Relaxed point defects in Ti5Si3 (P63/mcm)

Each is one defect in a periodic cell, named by the atoms that it adds and removes. Nearby atoms may have rearranged, and its site needn't be the most stable one. Unless it was free, the lattice is the bulk crystal's, which may come from another functional.

One interstitial P atom (PSi24Ti40, net moment 0.1 μB), relaxed in r2SCAN with the lattice free:
65
Lattice="-7.467 0 -5.136 7.4678 0 -5.1371 0 -12.9327 0" pbc="T T T"
Ti -0.928 -11.363 -8.992
Si 1.459 -10.465 -8.985
Si 0.767 -6.506 -9.033
Si 1.459 -2.546 -8.985
Ti -0.928 -1.649 -8.992
Ti 0.019 -8.663 -7.713
Ti 0.019 -4.349 -7.713
Si -5.193 -9.048 -6.452
Si -0.823 -6.506 -6.463
Si -5.193 -3.963 -6.452
Ti 0.932 -11.37 -6.419
Si -1.458 -10.439 -6.42
Si 2.261 -9.08 -6.409
Ti 4.721 -8.202 -6.363
Ti -2.795 -8.137 -6.439
Ti -5.573 -6.506 -6.433
Ti 1.793 -6.506 -6.362
Ti -2.795 -4.875 -6.439
Ti 4.721 -4.81 -6.363
Si 2.261 -3.931 -6.409
Si -1.458 -2.572 -6.42
Ti 0.932 -1.641 -6.419
Si -4.539 -0.039 -6.435
Ti -1.878 -0.039 -6.425
Si 2.934 -0.039 -6.441
Ti -3.737 -10.829 -5.151
Ti -3.737 -2.183 -5.151
Ti 3.752 -10.829 -5.14
Ti 0.007 -8.656 -5.145
Ti 0.007 -4.356 -5.145
Ti 3.752 -2.183 -5.14
Ti -0.918 -11.37 -3.871
Si 1.473 -10.439 -3.87
Si -2.247 -9.08 -3.881
Ti -4.707 -8.202 -3.927
Ti 2.809 -8.137 -3.851
Ti -1.778 -6.506 -3.928
Ti 5.587 -6.506 -3.857
Ti 2.809 -4.875 -3.851
Ti -4.707 -4.81 -3.927
Si -2.247 -3.931 -3.881
Si 1.473 -2.572 -3.87
Ti -0.918 -1.641 -3.871
Ti -5.584 -0.039 -3.867
Ti 1.892 -0.039 -3.865
Si 4.554 -0.039 -3.855
Si 5.208 -9.048 -3.838
Si 0.837 -6.506 -3.827
Si 5.208 -3.963 -3.838
Si -2.919 -0.039 -3.849
Ti -3.727 -10.808 -2.577
Ti 3.741 -10.826 -2.577
Ti -0.005 -8.663 -2.578
P -3.727 -6.506 -2.577
Ti -0.005 -4.349 -2.578
Ti -3.727 -2.204 -2.577
Ti 3.741 -2.186 -2.577
Ti 0.943 -11.363 -1.298
Si -1.445 -10.466 -1.306
Si -0.752 -6.506 -1.258
Si -1.445 -2.546 -1.306
Ti 0.943 -1.649 -1.298
Ti -1.87 -0.039 -1.286
Ti 0.007 -8.687 -0.009
Ti 0.007 -4.325 -0.009
